Relaxed structures: amorphous Sn58Al23In19 oxide

A learned potential made each cell by melting and quenching, and DFT then relaxed it at 0 K.

A cell of the glass, with its volume free (Al9In7O66Sn21), relaxed in r2SCAN+rVV10:
103
Lattice="10.8041 0 0 0 10.8041 0 0 0 10.8041" pbc="T T T"
O 0.683 1.914 0.049
O 7.838 0.476 0.12
O 2.034 9.606 0.171
O 10.207 9.964 0.266
Sn 9.688 1.142 0.398
Sn 3.807 10.428 0.394
O 5.599 0.319 0.533
O 10.796 7.134 0.694
Sn 6.846 9.543 0.776
Sn 6.249 2.162 0.854
O 9.872 3.898 0.895
O 1.669 4.701 0.906
Sn 6.835 5.914 0.867
O 4.877 8.806 1.133
O 7.17 3.881 1.165
Al 0.673 3.33 1.43
O 7.539 7.774 1.438
In 3.647 4.628 1.476
Sn 0.765 8.767 1.505
O 4.502 2.797 1.72
O 5.016 6.162 1.809
O 8.899 1.794 2.138
Al 4.081 7.653 2.198
O 3.54 0.363 2.265
O 2.299 7.393 2.346
O 0.956 1.917 2.52
Sn 8.84 3.835 2.633
O 8.007 5.652 2.662
O 7.269 10.077 2.72
O 9.949 8.948 2.821
O 6.486 1.723 2.891
Al 2.022 0.656 3.034
Sn 8.732 7.439 3.083
O 0.117 4.144 3.217
O 1.289 9.907 3.198
Al 8 0.863 3.456
Sn 4.526 1.821 3.479
O 3.094 4.544 3.543
In 1.369 5.873 3.611
O 4.46 8.373 3.796
O 9.559 0.453 4.205
O 10.294 6.717 4.209
Sn 6.11 9.545 4.306
Al 10.663 9.879 4.303
O 2.693 1.569 4.412
O 8.543 3.168 4.493
O 7.381 7.929 4.507
In 0.632 2.581 4.645
O 4.806 0.233 4.813
O 7.317 0.278 5.119
O 5.12 2.985 5.065
O 5.083 6.118 5.409
O 2.417 6.334 5.437
O 0.706 0.469 5.52
Sn 3.788 4.534 5.511
Sn 3.75 7.774 5.688
O 8.084 5.849 5.76
Al 6.627 6.879 5.822
O 10.097 8.975 5.768
O 1.993 3.655 5.93
O 5.582 8.681 6.09
Sn 5.911 1.325 6.21
Sn 9.797 7.049 6.215
In 9.477 0.568 6.34
Sn 8.66 3.963 6.393
In 2.517 0.512 6.486
O 10.487 5.205 6.482
O 10.301 2.682 6.625
O 2.679 9.22 6.572
O 7.553 2.259 6.932
O 4.197 1.491 7.283
O 4.438 4.348 7.548
Sn 0.956 4.119 7.617
O 6.678 7.118 7.581
O 6.387 10.738 7.689
O 4.051 7.521 7.828
O 9.115 7.312 8.111
Sn 5.828 8.874 8.202
O 8.22 4.589 8.275
O 9.269 10.786 8.276
O 2.144 5.536 8.407
O 2.008 2.617 8.452
O 1.624 10.715 8.456
Sn 2.479 8.819 8.722
Al 7.696 6.252 8.782
In 7.587 1.204 8.862
Sn 4.117 2.731 8.896
O 0.736 7.91 8.907
Sn 4.13 5.857 8.997
In 9.687 8.978 9.23
O 10.764 4.687 9.333
O 4.254 9.627 9.286
Al 1.678 1.282 9.557
O 5.996 2.409 9.633
O 7.248 8.868 9.697
O 8.998 2.444 9.774
O 6.014 6.185 9.797
Al 9.17 4.212 9.961
O 3.306 1.341 10.22
O 4.023 4.256 10.216
Sn 1.141 6.147 10.163
O 2.995 7.057 10.277
O 8.415 5.809 10.405

A cell of the glass, with its volume free (Al8In6O63Sn21), relaxed in r2SCAN+rVV10:
98
Lattice="10.5623 0 0 0 10.5623 0 0 0 10.5623" pbc="T T T"
Sn 0.146 6.533 0.135
O 1.882 7.66 0.117
Al 8.375 9.456 0.129
O 1.699 10.409 0.124
O 3.793 5.326 0.285
O 6.79 10.301 0.732
Sn 7.204 4.433 0.836
O 0.762 4.755 0.942
O 2.911 3.031 1.005
Sn 3.672 7.233 1.283
Sn 3.747 1.205 1.369
Sn 0.868 9.106 1.412
O 8.785 5.535 1.579
O 8.1 8.509 1.728
Sn 9.848 3.649 1.837
O 0.234 1.96 1.995
Al 4.031 4.119 1.983
O 5.765 4.981 2.039
O 0.085 7.239 2.137
O 5.057 2.555 2.206
O 7.884 3.204 2.385
O 5.425 7.671 2.378
O 2.541 8.524 2.482
O 4.776 10.393 2.534
Sn 6.489 9.423 2.582
O 3.665 5.767 2.77
O 2.456 0.8 2.9
Sn 8.734 7.057 2.922
O 0.048 9.651 3.17
O 7.57 0.504 3.274
Al 5.512 6.16 3.455
Sn 6.566 2.298 3.562
O 2.836 3.555 3.618
Sn 1.28 2.246 3.696
O 10.517 3.932 3.832
O 7.154 6.353 4.09
In 1.371 8.201 4.219
O 7.917 8.641 4.322
In 3.83 0.158 4.377
Sn 9.097 10.262 4.433
O 1.567 6.183 4.495
O 5.267 4.546 4.627
Sn 3.269 5.15 4.75
O 10.285 1.336 4.818
O 9.499 6.755 4.78
O 5.259 1.624 4.877
O 4.321 6.901 4.913
O 7.614 3.074 5.244
Sn 0.038 5.246 5.38
O 5.33 9.627 5.384
O 2.278 1.584 5.543
O 2.63 9.331 5.546
Al 7.803 7.206 5.651
O 10.557 9.217 5.705
O 8.083 0.449 6.041
Sn 6.311 4.227 6.338
Sn 9.115 2.15 6.377
Sn 4.508 8.136 6.477
Sn 1.292 0.055 6.554
In 6.068 0.651 6.641
O 2.53 4.612 6.559
O 10.327 3.784 6.666
O 7.852 5.512 6.754
O 6.391 7.591 6.822
O 0.609 6.54 6.925
O 8.756 7.889 7.136
O 5.294 2.672 7.244
Al 10.441 8.118 7.156
In 3.172 2.55 7.271
O 10.387 1.033 7.498
O 5.18 5.338 7.58
Al 2.102 5.962 7.714
O 3.145 7.381 7.802
O 4.56 9.585 7.978
O 2.438 0.664 8.102
O 8.255 2.838 8.085
O 0.984 9.111 8.129
Sn 7.527 6.852 8.416
O 6.684 0.698 8.646
In 9.866 4.149 8.748
O 3.272 3.569 9.029
O 1.352 5.409 9.205
Sn 2.789 9.312 9.159
Sn 4.991 4.475 9.334
O 9.292 6.096 9.312
Al 7.68 1.923 9.547
O 0.777 2.891 9.524
O 7.314 8.532 9.515
In 0.294 0.931 9.556
Sn 5.71 9.844 9.681
O 6.595 5.703 9.862
O 8.892 0.596 10.141
O 4.154 0.498 10.162
O 6.247 3.062 10.172
Al 2.004 3.978 10.288
O 4.297 8.43 10.332
O 10.003 8.651 10.547
O 8.797 3.38 10.553

A cell of the glass, with its volume free (Al8In6O63Sn21), relaxed in r2SCAN+rVV10:
98
Lattice="10.615 0 0 0 10.615 0 0 0 10.615" pbc="T T T"
Sn 7.114 1.366 0.25
Sn 9.698 3.11 0.191
O 0.972 2.647 0.269
O 1.116 6.369 0.32
O 10.317 9.873 0.519
O 5.285 8.179 0.628
O 7.201 5.58 0.756
O 3.103 1.173 0.859
Sn 5.569 4.336 0.965
O 7.358 10.091 1.009
O 3.393 4.245 1.146
O 9.203 7.261 1.068
O 2.433 8.826 1.067
O 8.538 2.006 1.596
O 5.765 2.297 1.593
O 9.655 4.439 1.7
Al 1.363 7.46 1.688
Sn 9.047 9.098 1.845
Al 6.017 9.236 1.822
Sn 2.214 2.643 1.889
Al 8.569 5.833 1.886
Sn 2.769 10.289 2.361
O 4.749 10.344 2.382
O 5.047 5.499 2.567
O 2.578 6.697 2.673
O 0.271 8.445 2.734
O 7.106 8.243 2.845
O 1.593 4.212 2.891
O 1.582 1.069 3.025
Al 3.309 4.949 2.956
Al 10.565 4.388 3.262
O 7.582 5.615 3.297
O 3.752 3.002 3.359
O 9.424 10.384 3.396
Sn 5.258 1.74 3.477
Al 6.109 6.654 3.483
O 6.801 0.395 3.627
Sn 8.448 1.568 3.626
O 10.114 6.04 3.568
O 10.032 2.817 3.912
O 4.92 7.971 3.977
O 6.886 2.927 4.126
O 2.37 9.314 4.137
Sn 3.048 7.39 4.525
Sn 0.281 9.432 4.526
Al 7.203 4.57 4.649
O 3.194 5.399 4.693
O 4.37 0.565 4.917
In 6.082 9.499 4.865
O 5.932 5.684 5.075
Sn 10.158 6.282 5.517
O 9.472 8.322 5.496
O 8.836 1.307 5.617
O 0.543 4.509 5.612
O 0.815 0.353 5.722
O 8.553 4.818 5.724
O 1.268 7.542 5.703
Sn 0.021 2.422 5.838
O 6.928 7.889 6.033
Sn 2.817 0.702 6.169
O 2.025 2.53 6.251
O 3.764 7.343 6.435
In 2.526 4.58 6.463
O 6.499 10.52 6.648
Sn 5.533 6.516 6.85
O 4.447 4.824 7.203
O 3.162 9.622 7.175
Sn 8.418 8.283 7.302
O 7.005 3.045 7.357
O 9.527 6.451 7.449
Sn 7.909 1.259 7.462
O 9.657 2.778 7.547
Sn 8.495 4.488 7.723
Sn 2.174 7.802 7.684
O 4.114 1.333 7.768
O 9.043 10.194 7.761
O 1.725 5.794 8.041
O 6.934 5.727 8.098
Sn 5.116 10.1 8.099
O 5.675 8.153 8.318
In 5.255 3.496 8.493
O 1.249 0.757 8.579
O 0.468 8.496 8.603
O 6.562 0.622 9.057
O 3.239 3.312 9.213
O 8.335 7.953 9.277
Sn 10.346 10.35 9.279
O 3.194 7.481 9.374
Sn 2.845 1.397 9.506
O 9.388 4.682 9.543
O 8.963 1.493 9.703
In 10.122 6.783 9.674
O 3.964 10.196 9.751
In 2.775 5.353 9.924
O 4.934 5.381 9.948
In 6.508 6.939 9.918
O 6.608 3.207 10.091
Al 3.753 8.626 10.512

A cell of the glass, with its volume free (Al9In7O66Sn21), relaxed in r2SCAN+rVV10:
103
Lattice="10.7634 0 0 0 10.7634 0 0 0 10.7634" pbc="T T T"
O 1.824 2.749 0.017
Sn 3.915 6.964 0.02
Al 0.374 1.538 0.343
O 1.939 6.361 0.363
O 3.435 0.719 0.553
O 10.21 4.846 0.573
Sn 6.708 8.744 0.65
Al 5.202 0.971 0.797
Al 8.739 5.967 0.843
Al 10.708 9.754 0.847
O 9.648 0.439 0.996
Sn 5.842 3.829 0.987
O 6.854 1.866 1.121
O 7.375 7.089 1.434
Al 2.673 2.108 1.578
O 4.805 7.934 1.681
O 7.672 4.708 1.839
Sn 0.841 5.651 1.846
O 4.557 2.442 1.908
O 0.897 1.627 2.024
O 9.889 6.894 1.963
O 7.971 9.581 2.184
Sn 8.203 0.973 2.283
O 2.137 3.815 2.352
O 5.157 10.571 2.421
O 4.978 4.909 2.596
O 0.212 9.411 2.621
In 6.094 6.551 3.001
Al 4.561 9.048 3.096
O 2.912 1.194 3.213
O 9.117 2.634 3.178
O 10.609 4.705 3.291
O 2.25 6.301 3.274
Sn 9.316 8.236 3.394
Sn 0.421 2.811 3.594
Sn 8.615 4.625 3.647
O 2.861 9.121 3.631
Sn 4.869 1.305 3.779
Sn 3.269 4.516 3.823
O 6.958 1.22 3.901
Sn 1.506 10.687 3.942
O 7.949 6.53 4.112
O 5.667 8.181 4.209
O 0.128 1.159 4.607
O 10.595 7.215 4.641
O 4.464 3.016 4.76
Sn 1.814 7.705 4.752
O 7.064 4.036 4.944
O 1.79 3.433 5.042
O 8.441 9.095 4.963
O 4.329 5.652 5.104
O 5.133 0.035 5.366
O 9.605 4.475 5.549
O 0.957 9.442 5.479
In 7.273 10.695 5.56
O 2.647 0.693 5.717
In 7.042 7.707 5.91
Sn 5.387 4.199 6.102
O 1.793 6.215 6.124
O 3.539 8.188 6.117
Sn 8.287 3.245 6.348
O 8.561 1.321 6.366
In 10.462 6.188 6.582
Sn 3.763 10.114 6.706
Sn 1.842 2.228 6.786
Sn 3.611 6.344 6.983
O 5.834 6.18 7.069
O 6.757 9.432 7.178
Al 0.485 9.907 7.174
O 8.484 6.935 7.295
O 0.363 1.005 7.355
O 6.475 3.156 7.395
O 3.937 4.348 7.472
O 0.262 8.13 7.717
O 2.115 9.782 7.961
O 9.595 10.011 8.018
O 9.035 3.344 8.134
O 1.448 3.704 8.071
Sn 9.327 1.204 8.33
O 3.075 1.558 8.318
O 4.655 10.21 8.481
O 0.117 5.975 8.705
O 3.08 6.653 8.836
Sn 9.193 8.142 8.822
Al 6.444 10.167 8.848
O 7.324 1.04 8.86
In 6.772 5.986 8.968
Al 6.587 2.632 9.123
In 3.27 3.425 9.368
In 10.642 4.074 9.426
Sn 1.313 7.49 9.413
Sn 2.88 10.625 9.636
O 7.726 9.154 9.7
O 10.034 2.14 9.943
O 8.507 6.519 9.927
O 6.984 4.153 9.991
O 5.666 7.477 9.957
O 5.131 2.371 10.107
O 10.512 8.402 10.439
O 2.76 8.673 10.391
O 5.828 10.34 10.643
O 1.012 10.74 10.555
O 4.406 4.949 10.664
